Relaxed surfaces of V3ON (R-3)

Miller indices refer to the conventional cell with roughly a = 5.0 Å, c = 13.8 Å. A slab's termination, or an adsorbate's site, needn't be the most stable one. Unless it was free, the lattice is the bulk crystal's, which may come from another functional.

A (0001) slab (6 N, 6 O and 18 V atoms, net moment 2.6 μB), relaxed in r2SCAN:
30
Lattice="4.82 0 0 2.408 4.1807 0 0 0 29.1573" pbc="T T F"
O 4.794 0.029 7.5
V 6.411 2.87 8.544
V 1.519 0.028 8.557
V 4.014 1.379 8.561
N 2.366 1.418 9.62
N 4.79 2.819 9.681
V 3.135 0.026 10.848
V 5.606 1.471 10.849
V 3.192 2.8 10.842
O 4.789 0.044 12.012
O 2.395 1.429 12.229
V 1.564 0.019 13.386
V 4.028 1.438 13.392
V 6.391 2.848 13.379
N 4.794 2.835 14.52
N 4.802 0.043 14.638
V 3.206 0.03 15.778
V 5.569 1.44 15.765
V 3.212 2.859 15.772
O 2.382 1.449 16.928
O 4.807 2.835 17.145
V 1.585 0.078 18.316
V 3.99 1.408 18.309
V 6.461 2.853 18.31
N 4.806 0.059 19.476
N 2.411 1.461 19.537
V 3.185 0.009 20.614
V 5.582 1.5 20.597
V 3.257 2.85 20.601
O 4.802 2.85 21.657

A (10-17) slab (12 N, 12 O and 36 V atoms, net moment 2.2 μB), relaxed in r2SCAN:
60
Lattice="4.8246 0 0 2.4085 10.9076 0 0 0 26.7542" pbc="T T F"
V 1.524 1.184 7.495
O 4.824 4.195 7.707
V 4.04 2.5 8.017
N 4.668 0.6 8.299
V 1.553 3.757 8.651
N 2.393 2.024 8.975
V 3.15 9.956 9.046
V 4.074 4.986 9.233
O 2.429 8.098 9.391
V 3.211 0.28 9.503
O 4.843 9.384 9.835
V 1.704 6.376 9.873
V 0.771 1.448 10.05
N 2.426 4.547 10.239
V 4.045 7.573 10.44
V 3.204 2.765 10.67
N 4.862 5.84 10.801
V 6.417 8.859 11.028
O 2.403 0.936 11.324
V 5.667 4.069 11.301
O 4.833 2.271 11.733
V 4.026 10.029 11.666
V 3.236 5.239 11.903
N 4.836 8.254 12.16
V 4.053 0.405 12.327
V 5.623 6.491 12.54
N 2.424 9.554 12.68
V 1.595 1.682 12.973
O 4.815 4.654 13.164
V 3.243 7.785 13.193
V 4.006 2.853 13.561
O 2.434 5.985 13.59
V 5.654 8.957 13.782
N 4.825 1.085 14.074
V 1.626 4.147 14.214
V 3.196 10.234 14.428
N 2.413 2.384 14.594
V 4.013 5.4 14.851
O 2.416 8.368 15.022
V 3.223 0.609 15.088
O 4.846 9.703 15.43
V 1.582 6.57 15.454
V 0.832 1.779 15.726
N 2.387 4.799 15.954
V 4.045 7.874 16.085
V 3.204 3.066 16.314
N 4.823 6.092 16.515
V 6.478 9.191 16.705
O 2.407 1.255 16.919
V 5.545 4.263 16.881
V 4.038 10.359 17.251
O 4.82 2.54 17.363
V 3.175 5.652 17.521
V 4.099 0.683 17.708
N 4.856 8.615 17.78
V 5.696 6.882 18.103
N 2.581 10.039 18.456
V 3.209 8.139 18.737
O 2.425 6.444 19.048
V 5.725 9.454 19.259
